Relaxed structures from a DFT study of randomly placed interstitial N atoms in Mo (Im-3m); 3.0 per 100 lattice sites

They can include metastable forms, forms that only their symmetry keeps from distorting, and reference structures, such as a clean host or a free molecule. Many lattices were held, and may come from another functional. Learned potentials proposed many of the starting structures, and made any amorphous part.

A periodic cell (200 Mo and 6 N atoms), relaxed in PBEsol with the lattice free:
206
Lattice="-3.1523 -6.2512 -12.5497 3.1531 -12.5033 6.2752 -14.1725 -1.561 4.702" pbc="T T T"
Mo -4.716 -7.833 -10.97
Mo -6.296 -9.386 -9.395
Mo -3.158 -9.351 -9.416
Mo -6.284 -6.274 -9.408
Mo -3.133 -6.244 -9.41
Mo -1.609 -14.032 -7.857
Mo -4.677 -10.909 -7.865
Mo -1.573 -10.914 -7.854
Mo -10.99 -7.785 -7.851
Mo -4.687 -4.707 -7.881
Mo -7.872 -10.98 -7.808
Mo -14.138 -7.798 -7.848
Mo -7.857 -7.837 -7.833
Mo -4.715 -7.81 -7.835
Mo -1.582 -7.781 -7.838
Mo -6.259 -15.607 -6.269
Mo -3.228 -15.631 -6.3
Mo -9.838 -12.497 -6.29
N -7.892 -12.495 -6.299
Mo -5.934 -12.481 -6.27
Mo -3.047 -12.475 -6.278
Mo -12.729 -12.113 -6.278
Mo -6.264 -9.354 -6.267
Mo -15.759 -9.322 -6.281
Mo -9.463 -9.344 -6.269
Mo -3.127 -9.349 -6.271
Mo -12.609 -9.244 -6.281
Mo -6.283 -6.258 -6.286
Mo -12.521 -6.218 -6.25
Mo -9.404 -6.238 -6.259
Mo -3.145 -6.239 -6.27
Mo -0.356 -15.628 -6.247
Mo -7.887 -14.016 -4.779
Mo -7.864 -10.959 -4.757
Mo -7.814 -17.174 -4.711
Mo -4.707 -17.207 -4.709
Mo -1.602 -17.23 -4.683
Mo -14.157 -14.052 -4.734
Mo -11.115 -14.091 -4.74
Mo -4.678 -14.058 -4.699
Mo -1.585 -14.026 -4.694
Mo -14.226 -10.855 -4.69
Mo -11.048 -10.857 -4.708
Mo -4.675 -10.889 -4.685
Mo -1.559 -10.911 -4.709
Mo -14.173 -7.763 -4.71
Mo -10.998 -7.769 -4.702
Mo -7.847 -7.8 -4.704
Mo -4.714 -7.779 -4.692
Mo -1.58 -7.799 -4.706
Mo -4.759 -4.653 -4.698
Mo -1.596 -4.693 -4.712
Mo -7.82 -4.645 -4.693
Mo -9.37 -18.765 -3.162
Mo -9.384 -15.59 -3.202
Mo -6.282 -15.604 -3.166
Mo -3.148 -15.628 -3.242
Mo -12.624 -12.479 -3.151
Mo -9.468 -12.491 -3.179
Mo 0.026 -12.495 -3.159
Mo -9.427 -9.352 -3.166
Mo -0.011 -9.375 -3.176
Mo -12.601 -9.325 -3.151
Mo -15.736 -6.227 -3.161
Mo -6.265 -18.764 -3.128
Mo -12.601 -15.696 -3.066
Mo 0.001 -15.621 -3.147
Mo -6.269 -12.475 -3.14
Mo -3.123 -12.476 -3.146
Mo -6.292 -9.357 -3.136
Mo -3.136 -9.357 -3.127
Mo -6.294 -6.259 -3.094
Mo -3.156 -6.253 -3.132
Mo -12.579 -6.22 -3.136
Mo -9.424 -6.231 -3.133
Mo -3.142 -3.152 -3.105
Mo -6.296 -3.138 -2.747
Mo -11.015 -10.927 -1.698
N -12.576 -17.212 -1.554
Mo -10.622 -17.172 -1.575
Mo -7.733 -17.176 -1.574
Mo -4.697 -17.219 -1.607
Mo -10.984 -14.054 -1.628
Mo -14.165 -14.046 -1.608
Mo -7.839 -14.046 -1.616
Mo -4.727 -14.031 -1.609
Mo -1.534 -14.035 -1.61
Mo -14.173 -10.916 -1.594
Mo -7.857 -10.934 -1.622
Mo -4.718 -10.928 -1.566
Mo -1.558 -10.927 -1.571
Mo -14.184 -7.789 -1.582
Mo -11.021 -7.794 -1.589
Mo -7.862 -7.81 -1.564
Mo -1.559 -7.821 -1.568
Mo -14.181 -4.685 -1.584
Mo -11.027 -4.68 -1.568
Mo -1.572 -4.712 -1.562
Mo -1.577 -1.601 -1.561
Mo -4.715 -7.82 -1.542
Mo -7.901 -4.711 -1.508
Mo -4.701 -4.727 -1.497
Mo -3.123 -15.619 -0.368
Mo -12.617 -12.54 -0.076
Mo -9.409 -12.516 -0.085
Mo -12.628 -9.351 -0.057
Mo -9.425 -9.348 -0.065
Mo -12.573 -18.712 -0.026
Mo -12.567 -15.657 -0.046
Mo -9.363 -15.592 0.001
Mo -6.262 -15.611 -0.031
Mo 0.018 -15.629 -0.032
Mo -6.282 -12.493 0.008
Mo -3.142 -12.496 -0.032
Mo -0.008 -12.519 -0.014
Mo -6.294 -9.382 0.021
Mo -3.151 -9.386 0
Mo -0.045 -9.393 0.013
Mo -12.61 -6.258 -0.008
Mo -6.301 -6.27 0.041
Mo -3.143 -6.27 0.017
Mo 0.001 -6.257 -0.003
Mo -9.462 -6.248 0.004
Mo -9.451 -3.118 0.021
Mo -3.142 -3.148 0.037
Mo -0.018 -3.132 -0.006
Mo -0.021 -0.024 0.014
Mo -6.294 -3.147 0.14
Mo -11.031 -10.953 1.166
Mo -11.02 -14.082 1.503
Mo -7.892 -10.948 1.499
Mo -11.04 -7.8 1.533
Mo -10.965 -17.167 1.569
Mo -7.808 -17.158 1.577
N -3.146 -15.63 1.58
Mo -4.69 -14.095 1.585
Mo -1.611 -14.117 1.569
Mo 1.55 -14.11 1.563
Mo -7.836 -14.05 1.57
Mo -4.706 -10.961 1.559
Mo -1.581 -10.977 1.561
Mo 1.508 -11.022 1.627
Mo -14.187 -7.815 1.563
Mo -7.896 -7.829 1.588
Mo -4.749 -7.829 1.602
Mo -1.589 -7.816 1.554
Mo -14.19 -4.706 1.56
Mo -11.042 -4.693 1.556
Mo -7.888 -4.7 1.581
Mo -4.724 -4.719 1.618
Mo -1.575 -4.701 1.574
Mo -7.866 -1.563 1.577
Mo -4.709 -1.587 1.6
Mo -12.58 -15.615 3.103
Mo -9.438 -15.612 3.13
Mo -0.01 -12.557 3.138
Mo -12.593 -12.48 3.108
Mo -9.554 -12.517 3.082
Mo -3.116 -12.529 3.14
N -11.091 -10.946 3.118
Mo -12.584 -9.416 3.13
Mo -9.557 -9.435 3.073
Mo -3.135 -9.36 3.111
Mo -0.033 -9.397 3.136
Mo -12.617 -6.275 3.123
Mo -6.347 -6.29 3.148
Mo -3.129 -6.251 3.133
Mo -9.496 -6.243 3.113
Mo 0.011 -6.228 3.126
Mo -12.617 -3.121 3.134
Mo -9.453 -3.111 3.129
Mo -6.297 -15.605 3.175
Mo -6.311 -12.469 3.151
Mo -6.347 -9.421 3.195
Mo -6.282 -3.139 3.174
Mo -11.055 -14.107 4.721
Mo -7.907 -14.085 4.703
Mo -8.268 -11.022 4.666
Mo -1.482 -10.964 4.701
Mo 1.545 -11.004 4.717
N -6.325 -10.934 4.713
Mo -4.369 -10.93 4.704
Mo -8.034 -7.846 4.712
Mo -4.728 -7.76 4.738
Mo -1.544 -7.817 4.67
Mo -11.086 -4.629 4.662
Mo -7.906 -4.627 4.654
Mo -4.717 -14.053 4.758
Mo -1.532 -14.071 4.764
Mo -11.037 -7.797 4.751
Mo -11.179 -11.021 5.071
Mo -6.302 -12.477 6.239
Mo -6.311 -9.457 6.229
N -9.521 -7.814 6.242
Mo -9.457 -15.684 6.277
Mo -3.107 -12.527 6.315
Mo 0.009 -12.529 6.294
Mo -12.66 -9.377 6.311
Mo -12.641 -6.197 6.265
Mo -9.481 -12.671 6.356
Mo -9.48 -9.75 6.454
Mo -11.029 -14.119 7.879
Mo -7.865 -14.091 7.854
Mo -7.822 -11.012 7.893
Mo -11.102 -11.017 7.985
Mo -9.435 -12.496 9.487

A periodic cell (200 Mo and 6 N atoms), relaxed in PBEsol with the lattice free:
206
Lattice="0.0049 -6.2242 -12.5826 -12.5879 -6.226 3.1514 -6.3042 12.4733 -6.3012" pbc="T T T"
Mo -7.864 4.674 -17.341
Mo -9.46 3.12 -15.753
Mo -6.294 6.261 -15.775
Mo -12.626 0.022 -15.727
Mo -9.517 0.015 -15.685
Mo -3.173 0.034 -15.705
Mo -12.597 3.133 -15.734
Mo -6.312 3.134 -15.726
Mo -6.264 0.024 -15.326
Mo -7.88 4.687 -14.289
Mo -17.328 -1.538 -14.174
Mo -14.205 -1.522 -14.164
Mo -17.307 1.607 -14.178
Mo -14.177 1.587 -14.162
Mo -11.049 1.57 -14.152
Mo -11.037 4.688 -14.186
Mo -7.903 -1.589 -14.11
Mo -11.088 -1.543 -14.123
Mo -4.643 -1.546 -14.052
Mo -7.908 1.568 -14.126
Mo -4.694 1.608 -14.107
Mo -9.472 6.26 -12.659
Mo -6.279 6.27 -12.679
Mo -6.251 -6.209 -12.559
Mo -3.103 -6.23 -12.566
Mo -15.771 -3.077 -12.595
Mo -12.618 -3.103 -12.605
Mo -9.478 -3.111 -12.566
Mo -15.745 0.038 -12.603
Mo -12.608 0.017 -12.577
Mo -9.464 -0.004 -12.554
Mo -3.129 0.022 -12.572
Mo -12.611 3.128 -12.596
Mo -9.493 3.099 -12.633
Mo -6.283 3.109 -12.62
Mo -15.743 3.154 -12.602
Mo -6.248 -3.102 -12.523
Mo -3.087 -3.104 -12.542
Mo -6.299 0.006 -12.449
Mo -7.887 4.678 -11.4
Mo -10.971 -7.785 -11.087
Mo -10.987 -4.641 -11.071
Mo -17.316 -1.525 -11.05
Mo -11.025 4.676 -11.052
Mo -4.727 4.685 -11.076
Mo -7.871 7.801 -11.071
Mo -14.155 -7.79 -11.028
Mo -7.84 -7.776 -11.002
Mo -4.699 -7.784 -11.005
Mo -7.847 -4.653 -11.011
Mo -4.695 -4.666 -10.988
Mo -14.184 -4.618 -11.041
Mo -1.547 -4.647 -11.01
Mo -14.178 -1.524 -11.022
Mo -11.028 -1.538 -10.991
Mo -7.868 -1.549 -10.989
Mo -4.686 -1.546 -10.964
Mo -17.302 1.594 -11.041
Mo -14.164 1.578 -11.024
Mo -11.028 1.574 -10.999
Mo -7.885 1.559 -11.013
Mo -4.71 1.569 -10.988
Mo -14.148 4.686 -11.016
Mo -12.564 -6.204 -9.808
Mo -6.362 6.198 -9.566
Mo -12.552 -9.327 -9.466
Mo -9.424 -6.212 -9.467
Mo -3.14 -6.224 -9.46
Mo -12.586 -3.092 -9.466
Mo -15.739 0.022 -9.473
Mo -15.724 3.141 -9.456
Mo -6.357 3.149 -9.454
Mo -3.193 3.114 -9.473
Mo -9.417 6.198 -9.459
Mo -6.297 9.356 -9.475
Mo -12.564 -12.44 -9.433
Mo -9.431 -9.319 -9.437
Mo -6.293 -6.22 -9.436
Mo -15.727 -3.094 -9.441
Mo -9.447 -3.105 -9.429
Mo -6.29 -3.104 -9.425
Mo -3.125 -3.105 -9.432
Mo -12.595 0.005 -9.439
Mo -9.452 0.019 -9.415
Mo -6.309 0.018 -9.403
Mo -3.157 0.003 -9.404
Mo -12.579 3.124 -9.443
Mo -9.437 3.142 -9.427
N -7.882 4.676 -9.446
Mo -12.55 6.229 -9.448
Mo -7.879 -7.773 -7.866
Mo -11.036 -7.731 -7.871
N -12.58 -6.213 -7.854
Mo -14.125 -4.696 -7.869
Mo -7.874 -4.67 -7.873
Mo -4.724 -4.665 -7.873
Mo -1.568 -4.665 -7.894
Mo -14.175 -1.564 -7.894
Mo -4.714 -1.559 -7.854
Mo -7.865 -1.55 -7.869
Mo -11.04 1.542 -7.857
Mo -17.318 1.588 -7.909
Mo -14.185 1.571 -7.896
Mo -4.749 1.556 -7.873
Mo -17.297 4.718 -7.868
Mo -14.163 4.684 -7.878
Mo -11.048 4.665 -7.855
Mo -4.753 4.661 -7.916
Mo -11.002 7.786 -7.881
Mo -7.909 7.824 -7.902
Mo -14.104 -7.738 -7.846
Mo -11.04 -4.683 -7.85
Mo -11.025 -1.57 -7.836
Mo -1.582 -1.572 -7.82
Mo -7.888 1.551 -7.819
Mo -7.963 4.617 -7.495
Mo -6.314 6.288 -6.637
Mo -15.801 0.014 -6.355
Mo -12.566 -9.324 -6.268
Mo -9.424 -6.208 -6.262
Mo -6.293 -6.234 -6.307
Mo -12.615 -3.1 -6.283
Mo -9.409 -3.106 -6.303
Mo -6.266 -3.116 -6.308
Mo -3.135 -3.115 -6.301
Mo -12.642 -0.01 -6.322
Mo -9.425 -0.007 -6.285
Mo -6.276 0.01 -6.284
Mo -3.147 -0.002 -6.273
Mo -12.628 3.113 -6.302
Mo -6.29 3.091 -6.29
Mo -3.273 3.134 -6.302
Mo -15.756 3.151 -6.33
Mo -12.601 6.239 -6.288
Mo -15.733 6.267 -6.303
Mo -9.501 6.251 -6.261
Mo -9.436 9.349 -6.289
Mo -6.319 9.369 -6.33
Mo -9.539 3.076 -6.222
Mo -12.553 -6.195 -5.904
Mo -14.273 -1.55 -4.797
Mo -7.763 -1.532 -4.756
Mo -17.332 1.61 -4.804
Mo -14.251 1.598 -4.778
Mo -10.97 -7.773 -4.665
Mo -14.239 -4.666 -4.698
Mo -7.791 -4.685 -4.739
Mo -4.683 -4.689 -4.731
Mo -11.029 -1.561 -4.673
Mo -4.666 -1.572 -4.719
Mo -1.548 -1.571 -4.707
Mo -11.091 1.456 -4.702
Mo -4.67 1.547 -4.718
Mo -1.593 1.536 -4.683
Mo -7.818 1.645 -4.669
Mo -17.314 4.707 -4.735
Mo -14.194 4.698 -4.736
Mo -11.082 4.684 -4.716
Mo -4.765 4.731 -4.709
N -6.351 6.209 -4.691
Mo -7.873 7.736 -4.698
Mo -14.155 7.81 -4.72
Mo -11.025 7.8 -4.716
Mo -4.8 7.789 -4.735
Mo -10.964 -4.57 -4.648
Mo -7.835 4.68 -4.56
Mo -3.102 -3.136 -3.155
Mo -15.888 0.038 -3.198
Mo -13.013 0.018 -3.189
Mo -15.81 3.148 -3.16
Mo -12.752 3.13 -3.16
Mo -15.752 6.262 -3.162
Mo -12.568 -9.325 -3.143
Mo -9.381 -6.215 -3.13
Mo -12.973 -3.091 -3.135
N -11.002 -3.078 -3.127
Mo -9.03 -3.086 -3.146
Mo -6.142 -3.123 -3.145
N -11.041 -0.045 -3.15
Mo -9.073 0.006 -3.143
Mo -6.127 -0.003 -3.127
Mo -3.076 -0.015 -3.122
Mo -9.821 3.111 -3.135
Mo -5.914 3.103 -3.072
Mo -3.053 3.102 -3.12
N -7.87 3.162 -3.103
Mo -12.59 -6.215 -3.025
Mo -10.991 -4.594 -1.601
Mo -10.995 -1.555 -1.627
Mo -4.66 -1.571 -1.56
Mo -1.55 -1.565 -1.576
Mo -11.086 1.474 -1.604
Mo -14.275 1.6 -1.57
Mo -7.805 1.614 -1.56
Mo -7.796 -4.688 -1.547
Mo -14.279 -1.543 -1.548
Mo -7.747 -1.538 -1.533
Mo -4.638 1.53 -1.511
Mo -1.534 1.549 -1.55
Mo -12.636 -0.001 -0.108
Mo -12.549 -6.216 0.031
Mo -12.571 -3.103 -0.003
Mo -9.381 -3.1 0.006
Mo -6.247 -3.116 0.023
Mo -9.397 0.011 -0.018
Mo -10.988 -4.655 1.553

A periodic cell (200 Mo and 6 N atoms), relaxed in PBEsol with the lattice free:
206
Lattice="-0.0041 12.5034 6.2992 0.0066 6.2446 -12.5839 -15.7024 0.0008 0.0086" pbc="T T T"
Mo -12.554 6.24 -12.562
Mo -9.454 6.242 -12.569
Mo -4.706 7.777 -11.433
Mo -14.12 7.8 -11.014
Mo -10.983 7.796 -11.006
Mo -7.869 7.79 -11.038
Mo -1.545 7.794 -11.031
Mo -6.242 6.242 -9.459
N -4.688 7.773 -9.468
Mo -3.191 9.294 -9.513
Mo -15.689 9.353 -9.462
Mo -12.53 9.362 -9.458
Mo -6.294 12.08 -9.486
Mo -12.547 6.223 -9.444
Mo -9.4 6.233 -9.438
Mo -0.019 6.241 -9.44
Mo -3.16 6.283 -9.437
Mo -6.239 9.207 -9.439
Mo -9.395 9.339 -9.437
Mo -9.413 12.47 -9.435
Mo -14.114 10.953 -8.009
Mo -14.126 4.671 -7.861
Mo -10.983 4.67 -7.86
Mo -7.849 4.684 -7.868
Mo -1.564 4.718 -7.863
Mo -14.072 7.77 -7.919
Mo -10.964 7.786 -7.873
Mo -10.966 10.93 -7.891
Mo -7.777 14.044 -7.886
Mo -4.71 14.017 -7.917
Mo -1.631 13.986 -7.858
Mo -14.135 14.057 -7.866
Mo -10.946 14.064 -7.86
Mo -4.709 4.675 -7.842
Mo -7.868 7.785 -7.832
Mo -1.566 7.867 -7.821
Mo -7.864 10.888 -7.838
Mo -4.701 10.95 -7.816
Mo -1.642 10.913 -7.82
N -3.173 12.454 -7.85
Mo -4.773 7.776 -7.504
Mo -15.338 9.327 -6.371
Mo -12.503 12.532 -6.353
Mo -12.562 3.138 -6.286
Mo -9.436 3.14 -6.301
Mo -6.282 3.13 -6.297
Mo -3.129 3.137 -6.289
Mo -15.689 3.152 -6.283
Mo -15.668 6.247 -6.295
Mo -12.538 6.24 -6.295
Mo -9.428 6.243 -6.281
Mo -3.14 6.224 -6.252
Mo -12.428 9.351 -6.335
Mo -9.423 9.365 -6.272
N -1.578 9.407 -6.304
Mo -15.681 12.528 -6.302
Mo -9.405 12.504 -6.289
Mo -12.554 15.62 -6.267
Mo -9.413 15.608 -6.277
Mo -6.271 15.637 -6.286
Mo -3.143 15.609 -6.265
Mo 0.001 15.601 -6.271
Mo -15.669 18.732 -6.262
Mo -6.324 6.216 -6.228
Mo -6.415 9.371 -6.226
Mo -6.303 12.485 -6.22
Mo -3.513 9.394 -6.124
Mo -3.174 12.523 -5.897
Mo -14.042 10.996 -5.077
Mo -4.704 17.187 -4.757
Mo -14.122 4.697 -4.718
Mo -10.996 4.702 -4.715
Mo -7.876 4.694 -4.717
Mo -4.712 4.666 -4.709
Mo -1.55 4.724 -4.734
Mo -14.077 7.787 -4.72
Mo -10.979 7.817 -4.703
Mo -7.881 7.81 -4.664
Mo -1.549 7.864 -4.736
Mo -10.971 10.948 -4.731
Mo -7.887 10.948 -4.674
Mo -1.543 10.904 -4.734
Mo -14.118 14.081 -4.727
Mo -10.99 14.062 -4.706
Mo -7.864 14.071 -4.718
Mo -4.746 14.108 -4.658
Mo -1.542 14.068 -4.652
Mo -14.125 17.175 -4.684
Mo -10.99 17.179 -4.693
Mo -7.852 17.187 -4.696
Mo -1.56 17.176 -4.691
Mo -4.762 7.78 -4.552
Mo -4.796 10.956 -4.577
Mo -3.094 3.144 -3.169
Mo -6.32 3.154 -3.165
Mo -15.694 6.28 -3.154
Mo -3.125 6.254 -3.157
Mo -12.56 3.144 -3.136
Mo -9.457 3.146 -3.149
Mo -15.673 3.152 -3.143
Mo -6.301 6.241 -3.113
Mo -12.561 6.271 -3.134
Mo -9.433 6.254 -3.123
Mo -15.627 9.408 -3.101
Mo -12.582 9.416 -3.138
Mo -9.452 9.382 -3.116
Mo -6.324 9.379 -3.081
Mo -3.145 9.387 -3.078
N -14.13 10.935 -3.129
Mo -15.661 12.451 -3.121
Mo -12.592 12.472 -3.121
Mo -9.446 12.506 -3.134
Mo -6.305 12.528 -3.09
Mo -15.692 15.615 -3.116
Mo -12.564 15.602 -3.128
Mo -9.422 15.623 -3.143
Mo -6.283 15.651 -3.136
Mo -3.138 15.653 -3.118
Mo -3.113 12.515 -3.007
Mo -4.702 1.54 -1.738
Mo -14.111 1.571 -1.553
Mo -11.012 1.579 -1.556
Mo -7.924 1.61 -1.568
Mo -1.501 1.583 -1.564
Mo -14.12 4.704 -1.58
Mo -11 4.707 -1.571
Mo -7.879 4.709 -1.58
Mo -4.713 4.675 -1.622
Mo -1.543 4.705 -1.602
Mo -10.996 7.825 -1.557
Mo -1.557 7.826 -1.606
Mo -7.881 10.95 -1.558
Mo -11 14.062 -1.571
Mo -7.869 14.078 -1.58
Mo -1.555 14.083 -1.553
Mo -14.124 7.814 -1.534
Mo -7.867 7.821 -1.529
Mo -4.723 7.817 -1.509
Mo -10.992 10.945 -1.534
Mo -1.565 10.941 -1.543
Mo -4.72 10.957 -1.511
Mo -14.124 14.077 -1.527
Mo -4.712 14.081 -1.537
Mo -14.115 10.939 -1.18
Mo -6.313 3.127 -0.069
Mo -3.098 3.137 -0.084
Mo -3.132 6.262 -0.114
Mo -15.678 3.125 -0.007
Mo -12.563 3.128 0.005
Mo -9.454 3.132 -0.003
Mo -15.698 6.246 -0.017
Mo -6.289 6.234 -0.02
Mo -12.556 6.25 0.006
Mo -9.424 6.261 0.013
Mo -0.009 9.348 0.047
Mo -9.421 9.37 0.024
Mo -6.289 9.413 0.018
Mo -3.146 9.382 0.016
Mo -9.45 12.514 -0.001
Mo -6.317 12.527 0
Mo -3.107 12.517 0.029
Mo -12.532 9.348 0.066
Mo -15.7 12.529 0.064
Mo -12.541 12.529 0.069
Mo -4.712 4.623 1.447
Mo -7.895 4.632 1.544
Mo -1.534 4.645 1.53
Mo -14.121 4.684 1.531
Mo -1.571 7.805 1.531
Mo -7.932 10.962 1.535
Mo -7.917 14.118 1.537
Mo -10.994 4.68 1.561
Mo -14.123 7.802 1.593
Mo -10.964 7.798 1.593
Mo -7.828 7.798 1.62
Mo -4.767 7.842 1.595
Mo -11.01 10.937 1.607
Mo -1.512 10.917 1.573
Mo -4.687 11.018 1.591
Mo -14.12 14.083 1.609
Mo -11.01 14.087 1.584
Mo -4.707 14.053 1.579
Mo -1.524 14.113 1.561
Mo -14.114 10.931 1.712
Mo -3.139 6.174 2.781
Mo -0.013 6.238 3.105
Mo -12.55 6.257 3.131
Mo -3.094 9.379 3.136
N -4.712 12.534 3.105
Mo -6.669 12.6 3.139
N -6.251 7.788 3.163
Mo -15.693 9.35 3.188
Mo -12.553 9.366 3.182
Mo -9.435 9.388 3.168
Mo -6.302 9.729 3.159
Mo -15.592 12.499 3.187
Mo -12.561 12.509 3.188
Mo -9.542 12.515 3.162
Mo -2.759 12.493 3.161
Mo -4.674 10.988 4.683
Mo -14.123 10.928 4.782
Mo -11.017 10.939 4.756
Mo -7.934 10.947 4.772
Mo -1.513 10.872 4.76
Mo -6.345 12.486 6.249
Mo -3.067 12.468 6.26
